Relaxed structures from a DFT study of the gas-phase reaction CoCp(CO)2 + Si(NH2)4 → Co(NH2)(CO)2 + Si(NH2)3(cyclo[CHCHCHCHCH]); second reactant: a molecular model of an amino group, surface modeled: silicon nitride

They can include metastable forms and fragments. Learned potentials proposed many of the starting structures.

A free molecule (2 C, 1 Co, 2 H, 1 N and 2 O atoms, triplet), relaxed in ωB97X-D3(BJ):
8
pbc="F F F"
Co -0.024 -0.072 -0.047
C -1.745 -0.792 -0.306
O -2.805 -1.185 -0.429
C 1.081 -1.219 -1.052
O 1.795 -1.878 -1.643
N 0.461 1.398 0.945
H 0.522 2.349 0.608
H 0.716 1.398 1.924

A free molecule (2 C, 1 Co, 2 H, 1 N and 2 O atoms, singlet), relaxed in ωB97X-D3(BJ):
8
pbc="F F F"
Co 0.008 0.03 -0.001
C -0.371 0.609 -1.666
O -0.625 0.934 -2.728
C 0.603 1.621 0.611
O 0.984 2.607 1.035
N -0.16 -1.574 0.753
H -0.979 -1.921 1.238
H 0.54 -2.306 0.759

The products' complex (7 C, 1 Co, 13 H, 4 N, 2 O and 1 Si atoms, singlet), relaxed in ωB97X-D3(BJ):
28
pbc="F F F"
Co 1.726 0.029 0.459
C -0.916 -1.624 1.934
H -0.793 -2.591 2.426
C -1.694 -1.361 0.849
H -2.323 -2.077 0.316
C -1.534 0.06 0.452
H -2.477 0.606 0.308
C -0.651 0.622 1.513
H -0.407 1.682 1.605
C -0.248 -0.389 2.342
H 0.406 -0.285 3.21
C 2.748 1.211 1.277
O 3.409 2.003 1.77
C 2.501 -1.363 1.214
O 2.998 -2.297 1.648
N 1.06 1.296 -0.913
H 0.928 2.282 -0.725
H 1.712 1.21 -1.687
Si -0.534 0.4 -1.193
N -1.379 1.973 -1.444
H -2.39 1.954 -1.478
H -1.057 2.533 -2.226
N -0.928 -0.337 -2.708
H -1.615 0.074 -3.319
H -0.717 -1.293 -2.943
N 0.676 -1.067 -0.763
H 0.244 -1.898 -0.376
H 1.252 -1.355 -1.547
